Relaxed structures: P-3m1 SnS2(0001) on P-3m1 CaO2H2(0001)

1 cell of SnS2(0001) on 1 of CaO2H2(0001), with [1-210] along [11-20]; the film is strained by −2.5% and −2.5% in the plane and +3.0% along its normal. The learned potential PET-MAD placed the film on the substrate, for up to three pairs of terminations. DFT then relaxed up to 6 Å on each side of the interface, with the rest of the substrate held and the rest of the film rigid, and the same atoms of each slab alone.

The interface (4 Ca, 8 H, 8 O, 8 S and 4 Sn atoms), relaxed in r2SCAN+rVV10:
32
Lattice="3.5726 0 0 -1.7863 3.094 0 0 0 56" pbc="T T F"
H 1.794 1.021 7.139
O 1.79 1.023 8.097
Ca -1.781 3.085 9.23
O 0.005 2.055 10.38
H 0 2.052 11.342
H 1.784 1.031 11.921
O 1.786 1.031 12.883
Ca 0 0 14.032
O 0 2.063 15.181
H 0 2.063 16.148
H 1.786 1.031 16.645
O 1.786 1.031 17.612
Ca 0 0 18.761
O 0 2.063 19.91
H 0 2.059 20.874
H 1.79 1.028 21.408
O 1.79 1.034 22.372
Ca 0.004 0.002 23.516
O 0.005 2.064 24.643
H -0.005 2.064 25.601
S 0.018 0.014 27.615
Sn 0.018 2.077 29.117
S 1.803 1.046 30.612
S 0.024 2.087 33.761
Sn 1.811 1.056 35.26
S 0.025 0.025 36.758
S 0.024 2.087 39.868
Sn 1.811 1.056 41.367
S 0.025 0.025 42.865
S 0.027 2.09 45.919
Sn 1.814 1.062 47.416
S 0.029 0.031 48.913

The strained slab of P-3m1 SnS2(0001) alone (8 S and 4 Sn atoms), relaxed in r2SCAN+rVV10:
12
Lattice="3.5726 0 0 -1.7863 3.094 0 0 0 34.56" pbc="T T F"
S 0.029 0.02 6.665
Sn 0.029 2.084 8.161
S 1.814 1.051 9.66
S 0.026 2.094 12.743
Sn 1.812 1.063 14.242
S 0.027 0.032 15.741
S 0.026 2.094 18.851
Sn 1.812 1.063 20.35
S 0.027 0.032 21.848
S 0.029 2.096 24.902
Sn 1.816 1.069 26.399
S 0.031 0.037 27.895
